Relaxed point defects in SrNb8O14 (Pbam)

Each is one defect in a periodic cell, named by the atoms that it adds and removes. Nearby atoms may have rearranged, and its site needn't be the most stable one. Unless it was free, the lattice is the bulk crystal's, which may come from another functional.

One interstitial P atom (Nb32O56PSr4, charge -1), loosely relaxed in r2SCAN:
93
Lattice="9.2551 0 5.9489 -9.2551 0 5.9489 0 -10.2815 5.9489" pbc="T T T"
O 0.006 -5.107 2.97
O -2.369 -1.797 2.96
Nb 1.032 -1.672 2.979
O -0.077 -0.125 3.191
O -2.374 -4.194 4.485
O -4.562 -2.597 4.481
O 0.075 -2.56 4.517
O 2.233 -0.883 4.469
Nb -1.174 -5.91 4.561
Nb 1.183 -4.352 4.586
Nb -3.425 -0.777 4.581
Nb 5.792 -0.787 4.558
Nb 1.161 -6.871 5.889
O -2.555 -6.602 5.9
O 2.461 -3.557 5.947
Nb -5.726 -1.692 5.946
Nb 3.512 -1.699 5.92
O 7.091 -1.567 5.927
Sr -4.589 -5.099 5.983
Nb -1.083 -3.477 5.985
O -2.154 -1.58 5.958
O -0.587 -7.978 6.785
Nb -1.119 -6.037 7.339
Nb 1.198 -4.385 7.337
Nb -3.449 -0.79 7.32
Nb 5.774 -0.825 7.299
O 2.681 -5.901 7.362
O -2.398 -4.288 7.415
O 6.831 -4.242 7.411
O -4.56 -2.623 7.401
O 0.069 -2.555 7.423
O 4.653 -2.649 7.411
O -9.208 -2.514 7.4
O -7.066 -0.857 7.404
O 2.203 -0.879 7.393
O -2.337 -9.465 7.471
O 4.613 -7.697 7.457
P 0.906 -7.887 8.073
Nb -1.132 -8.627 8.868
O 2.354 -8.304 8.917
O -2.222 -6.961 8.933
O 7.037 -6.984 8.912
Nb -5.682 -6.821 8.908
Nb 3.718 -6.656 8.913
O -4.597 -5.138 8.925
Nb -3.49 -3.482 8.899
Nb 5.784 -3.378 8.926
O -7.069 -3.312 8.93
O 2.213 -3.305 8.929
O -2.411 -1.837 8.918
Nb 1.088 -1.682 8.902
O 4.634 -0.036 8.901
O -0.032 -5.054 8.955
O 0.009 -0.006 8.977
O 4.748 -5.121 9.103
O 7.074 -9.394 10.447
O -4.641 -7.67 10.419
O 4.588 -7.683 10.413
O -6.776 -6.002 10.408
O 2.432 -6.03 10.401
O -4.565 -2.617 10.419
O 0.064 -2.514 10.447
O 2.238 -0.898 10.424
Nb -5.74 -9.51 10.488
Nb 3.467 -9.49 10.523
O -2.199 -9.402 10.5
Nb -1.154 -5.951 10.535
Nb 1.166 -4.348 10.527
O -2.426 -4.248 10.455
O -0.128 -7.788 10.599
Sr -0.031 -10.238 11.823
O -7.018 -8.736 11.792
Sr -4.603 -5.076 11.772
Sr -0.004 -0.025 11.778
O 2.172 -8.715 11.886
Nb -3.498 -8.585 11.9
Nb 5.753 -8.587 11.887
Nb 1.107 -6.827 11.898
O -2.489 -6.665 11.918
O 2.479 -3.571 11.9
Nb -1.101 -3.449 11.889
Nb -5.77 -9.505 13.233
Nb 3.468 -9.495 13.246
O -2.183 -9.408 13.348
O 4.592 -7.674 13.343
Nb -1.159 -5.92 13.284
Nb 1.18 -4.342 13.276
O -0.022 -7.735 13.38
O 2.452 -6.013 13.36
O -4.632 -10.276 14.86
Nb -1.058 -8.58 14.866
O 2.47 -8.453 14.854
O 0.039 -7.682 16.242

One interstitial P atom (Nb32O56PSr4, charge +1), loosely relaxed in r2SCAN:
93
Lattice="9.2551 0 5.9489 -9.2551 0 5.9489 0 -10.2815 5.9489" pbc="T T T"
Sr 0.04 -0.062 0.083
O -2.408 -1.861 2.978
Nb 1.091 -1.698 2.994
O 4.565 -0.099 3.003
O -2.425 -4.248 4.496
O -4.589 -2.628 4.482
O 0.038 -2.52 4.494
O 2.197 -0.889 4.499
Nb -1.202 -5.916 4.573
Nb 1.153 -4.361 4.573
Nb -3.447 -0.822 4.578
Nb 5.78 -0.787 4.579
Nb 1.083 -6.835 5.934
O -2.483 -6.707 5.941
O 2.433 -3.576 5.95
Nb -1.131 -3.46 5.949
O 7.102 -1.552 5.941
Sr 0.023 -0.081 5.852
Nb -5.721 -1.721 5.955
Nb 3.511 -1.7 5.95
O -2.186 -1.618 5.95
O 4.493 -7.176 7.065
Nb -1.183 -5.954 7.313
Nb 1.135 -4.356 7.32
Nb -3.436 -0.806 7.342
Nb 5.806 -0.803 7.33
O -2.187 -9.415 7.42
O -0.05 -7.767 7.404
O 2.29 -6.023 7.444
O -2.434 -4.278 7.407
O 6.821 -4.255 7.392
O -4.572 -2.621 7.416
O 4.661 -2.631 7.41
O -9.189 -2.508 7.401
O 0.029 -2.524 7.43
O -7.02 -0.886 7.405
O 2.203 -0.916 7.438
O -4.659 -7.709 7.488
P 5.503 -7.766 8.257
O 6.841 -7.027 8.77
O 0.043 -10.279 8.907
Nb -1.068 -8.62 8.921
O 2.538 -8.439 8.881
O -2.174 -6.989 8.931
Nb -5.695 -6.844 8.95
O -0.014 -5.142 8.924
O 9.227 -5.121 8.928
Nb -3.54 -3.468 8.917
O 2.258 -3.391 8.929
Nb 5.695 -3.444 8.919
O -7.049 -3.316 8.936
O -2.422 -1.847 8.941
Nb 1.173 -1.803 8.932
O 4.637 -0.044 8.937
Nb 3.426 -6.695 8.975
O 4.65 -5.158 9.009
O -4.627 -5.143 8.977
O 0.111 -0.032 9.074
O -2.166 -9.448 10.434
O 6.994 -9.336 10.351
O -0.022 -7.765 10.438
O -4.628 -7.726 10.378
O 9.164 -7.745 10.409
O -2.41 -4.257 10.439
O 0.057 -2.539 10.439
O 2.239 -0.923 10.434
Nb -5.786 -9.511 10.533
O -6.836 -6.027 10.464
O 2.396 -6.019 10.526
Nb -1.146 -5.945 10.522
Nb 1.152 -4.362 10.542
O -4.574 -2.62 10.451
Nb 3.459 -9.475 10.569
O 4.427 -7.608 10.711
Sr -4.626 -5.013 11.758
O -7.087 -8.726 11.896
Nb -3.455 -8.606 11.868
Nb 5.713 -8.591 11.929
Nb 1.103 -6.853 11.941
O -2.417 -6.716 11.876
Sr 4.606 -5.195 11.926
O 2.458 -3.587 11.907
Nb -1.113 -3.439 11.896
O 2.116 -8.774 11.953
Nb -1.148 -5.892 13.247
O -1.95 -9.57 13.312
Nb -5.792 -9.535 13.252
Nb 3.449 -9.516 13.313
Nb 1.175 -4.35 13.285
O -0.051 -7.715 13.441
O 2.429 -6.025 13.375
Nb -0.9 -8.807 14.872
O 2.41 -8.447 14.905

One interstitial F atom (FNb32O56Sr4, charge -1), loosely relaxed in r2SCAN:
93
Lattice="9.2551 0 5.9489 -9.2551 0 5.9489 0 -10.2815 5.9489" pbc="T T T"
O 0.029 -2.479 1.456
O -2.421 -1.836 2.948
Nb 0.984 -1.485 2.949
O -0.23 -0.149 3.857
O 0.051 -2.611 4.436
O -2.426 -4.26 4.484
O -4.565 -2.608 4.464
O 2.251 -0.896 4.467
Nb 5.788 -0.783 4.547
Nb -1.15 -5.926 4.583
Nb 1.17 -4.318 4.558
Nb -3.428 -0.755 4.557
O 2.483 -3.583 5.937
Nb -1.105 -3.44 5.927
Nb -5.708 -1.687 5.942
Nb 3.527 -1.686 5.916
O 7.087 -1.555 5.915
O -2.149 -1.539 5.933
Nb 1.118 -6.837 5.951
O -2.462 -6.687 5.958
Sr -4.618 -5.137 5.973
Sr 4.637 -5.125 5.958
Nb -1.156 -5.948 7.343
Nb 1.168 -4.353 7.308
Nb -3.445 -0.782 7.307
Nb 5.806 -0.791 7.308
O -2.191 -9.389 7.412
O 4.584 -7.654 7.414
O 2.435 -6.02 7.397
O -2.427 -4.25 7.393
O 6.837 -4.241 7.384
O -4.539 -2.614 7.388
O 4.681 -2.61 7.395
O 0.053 -2.515 7.388
O 2.225 -0.875 7.394
O -0.018 -7.648 7.473
O -6.884 -0.985 7.474
F 0.373 -10.02 7.702
Nb -0.943 -8.766 8.91
O 2.428 -8.435 8.922
O -2.076 -7.095 8.94
O 7.058 -6.943 8.911
Nb -5.72 -6.794 8.925
Nb 3.561 -6.813 8.916
O -4.616 -5.13 8.898
O 0.001 -5.096 8.923
O 4.635 -5.134 8.88
Nb -3.51 -3.467 8.912
Nb 5.712 -3.455 8.922
O 2.224 -3.317 8.909
O -7.174 -3.175 8.937
O -2.416 -1.829 8.914
Nb 1.125 -1.704 8.881
O 4.63 -0.003 8.904
O 7.046 -9.382 10.402
O -2.324 -9.283 10.386
O 9.213 -7.763 10.433
O -0.004 -7.729 10.42
O 4.602 -7.651 10.429
O -4.689 -7.646 10.432
O -6.811 -6.018 10.437
O 2.451 -6.001 10.445
O -2.416 -4.265 10.427
O -4.571 -2.609 10.414
O 0.052 -2.514 10.408
O 2.222 -0.894 10.411
Nb -5.787 -9.485 10.508
Nb 3.471 -9.477 10.512
Nb -1.14 -5.97 10.502
Nb 1.173 -4.339 10.525
Sr -0.067 -0.06 11.456
O -7.074 -8.721 11.878
O 2.19 -8.703 11.894
Nb -3.521 -8.564 11.876
Nb 5.755 -8.581 11.902
Nb 1.136 -6.809 11.894
O -2.454 -6.68 11.892
O 2.479 -3.568 11.901
Nb -1.106 -3.437 11.884
Sr 0.035 -10.252 12.123
Nb -5.799 -9.495 13.26
Nb 3.491 -9.475 13.26
O -2.199 -9.371 13.345
Nb -1.147 -5.901 13.26
Nb 1.162 -4.278 13.289
O -0.019 -7.736 13.354
O 4.591 -7.653 13.353
O 2.439 -5.982 13.355
O 0.012 -10.273 14.836
Nb -1.091 -8.554 14.835
O -4.602 -10.254 14.858
O 2.442 -8.433 14.851
O 0.019 -5.159 14.865

One interstitial F atom (FNb32O56Sr4, charge +1), loosely relaxed in r2SCAN:
93
Lattice="9.2551 0 5.9489 -9.2551 0 5.9489 0 -10.2815 5.9489" pbc="T T T"
O -2.381 -1.864 2.964
Nb 0.931 -1.522 2.98
F -0.356 -0.255 4.195
O 0.016 -2.639 4.407
O -2.42 -4.27 4.488
Nb 1.178 -4.328 4.53
O -4.57 -2.624 4.466
O 2.205 -0.894 4.472
Nb -3.417 -0.796 4.545
Nb 5.796 -0.808 4.543
Nb -1.15 -5.932 4.579
O -2.463 -6.714 5.948
O 2.461 -3.582 5.925
Nb -1.121 -3.442 5.93
Nb 3.513 -1.705 5.93
O 7.043 -1.578 5.931
Nb 1.123 -6.843 5.964
Nb -5.719 -1.716 5.955
O -2.212 -1.563 5.971
Nb -1.171 -5.973 7.341
Nb 1.151 -4.349 7.301
O -2.247 -9.384 7.423
O 4.571 -7.678 7.429
O 2.434 -6.012 7.401
O -2.444 -4.269 7.393
O 6.814 -4.289 7.389
O -4.563 -2.625 7.414
O 4.662 -2.623 7.414
O 0.041 -2.518 7.396
O -6.925 -0.996 7.44
O 2.225 -0.903 7.439
Nb -3.435 -0.801 7.366
Nb 5.825 -0.811 7.353
O -0.035 -7.669 7.452
O 0.231 -10.138 8.029
O 4.625 -10.271 8.929
Nb -0.955 -8.791 8.942
O 2.396 -8.429 8.942
O -2.073 -7.114 8.901
O 7.062 -6.955 8.927
Nb -5.733 -6.799 8.92
Nb 3.551 -6.809 8.913
O -0.012 -5.121 8.918
Nb -3.524 -3.501 8.906
Nb 5.707 -3.484 8.913
O 2.187 -3.345 8.922
O -7.166 -3.173 8.895
O -2.402 -1.862 8.936
Nb 1.079 -1.735 8.945
O -0.001 -0.008 8.95
O 4.622 -0.038 8.931
O -4.63 -5.152 8.951
O 4.631 -5.149 8.965
O 7.035 -9.399 10.436
O -2.365 -9.297 10.362
O -0.014 -7.802 10.432
O -4.706 -7.68 10.441
O 4.582 -7.677 10.436
O -6.813 -6.029 10.446
O -2.435 -4.304 10.431
O -4.582 -2.616 10.421
O 0.021 -2.543 10.436
O 2.213 -0.915 10.432
Nb -5.82 -9.498 10.497
Nb 3.432 -9.482 10.505
O 9.224 -7.767 10.451
Nb -1.16 -6.007 10.488
O 2.425 -6.033 10.451
Nb 1.15 -4.375 10.525
Sr -0.019 -0.04 11.659
O -7.062 -8.743 11.892
O 2.211 -8.728 11.937
Nb -3.541 -8.591 11.897
Nb 5.732 -8.595 11.924
Nb 1.126 -6.844 11.896
O -2.462 -6.728 11.88
Sr -4.626 -5.15 11.853
Sr 4.629 -5.156 11.86
O 2.458 -3.585 11.893
Nb -1.134 -3.474 11.894
Sr 0.083 -10.206 12.337
Nb -5.852 -9.52 13.313
Nb 3.462 -9.498 13.32
Nb -1.155 -5.948 13.254
Nb 1.158 -4.304 13.288
O -2.216 -9.384 13.379
O -0.033 -7.768 13.372
O 4.585 -7.681 13.382
O 2.436 -6.012 13.352
O 0.008 -2.554 13.363
Nb -1.094 -8.57 14.909
O 2.403 -8.444 14.871
O 0.011 -5.184 14.859
